Relaxed point defects in Hf2NbC2 (C2/c)

Each is one defect in a periodic cell, named by the atoms that it adds and removes. Nearby atoms may have rearranged, and its site needn't be the most stable one. Unless it was free, the lattice is the bulk crystal's, which may come from another functional.

One interstitial S atom (C28Hf28Nb14S), relaxed in r2SCAN with the lattice free:
71
Lattice="0.0064 -9.8759 0.0057 -0.6972 4.9323 10.5674 -10.7957 19.7498 15.8389" pbc="T T T"
Nb -0.436 -5.533 1.325
Hf -0.438 -2.447 1.333
Hf -0.445 0.709 1.32
Hf -1.277 2.441 3.95
Nb -1.273 -4.349 3.964
Hf -1.27 -0.715 3.963
C -0.361 -5.77 5.302
C -3.128 -0.821 5.271
C -3.077 5.756 5.267
Hf -2.125 -2.452 6.6
Hf -2.166 0.724 6.602
Nb -2.16 4.332 6.599
C -1.229 -4.117 7.934
C -1.177 -0.833 7.922
C -4.004 0.842 7.941
C -3.945 4.077 7.943
Hf -3.042 -0.731 9.234
Hf -5.821 4.2 9.244
Nb -3.039 5.529 9.238
Nb -5.827 10.474 9.237
Hf -3.027 2.437 9.257
Hf -5.842 7.376 9.268
C -2.045 0.821 10.554
C -2.104 4.097 10.563
C -4.837 5.765 10.555
C -4.895 9.039 10.557
Hf -3.89 0.705 11.868
Nb -3.903 4.34 11.874
Hf -6.683 5.667 11.884
Hf -3.9 7.424 11.873
Nb -6.683 9.27 11.885
Hf -6.668 12.368 11.854
C -2.913 -0.841 13.205
C -5.684 4.115 13.2
C -2.972 5.763 13.208
C -8.501 9.026 13.187
C -5.735 10.685 13.19
C -8.566 15.666 13.179
Hf -4.624 2.435 14.429
Nb -4.749 5.554 14.513
Hf -7.557 7.384 14.519
Hf -4.753 9.116 14.515
Nb -7.55 10.447 14.521
Hf -7.576 14.133 14.501
C -6.574 5.765 15.841
S -6.604 12.338 15.845
C -6.628 9.035 15.854
C -9.376 10.689 15.857
C -9.434 13.988 15.855
Nb -5.652 4.353 17.174
Hf -5.645 7.416 17.176
Nb -8.453 9.246 17.182
Hf -5.632 10.543 17.189
Hf -8.456 15.56 17.175
Hf -8.578 12.365 17.266
C -7.517 10.685 18.495
C -7.473 13.991 18.5
C -10.289 15.641 18.49
C -10.237 18.913 18.481
Nb -9.299 10.46 19.821
Hf -9.312 14.095 19.827
Hf -9.309 17.252 19.817
C -8.365 9.035 21.14
C -8.313 15.637 21.132
C -11.104 20.579 21.126
Hf -10.175 12.363 22.438
Hf -10.16 15.531 22.461
Nb -10.169 19.147 22.451
Hf -11.036 14.076 25.093
Hf -11.076 17.252 25.095
Nb -11.048 20.344 25.09
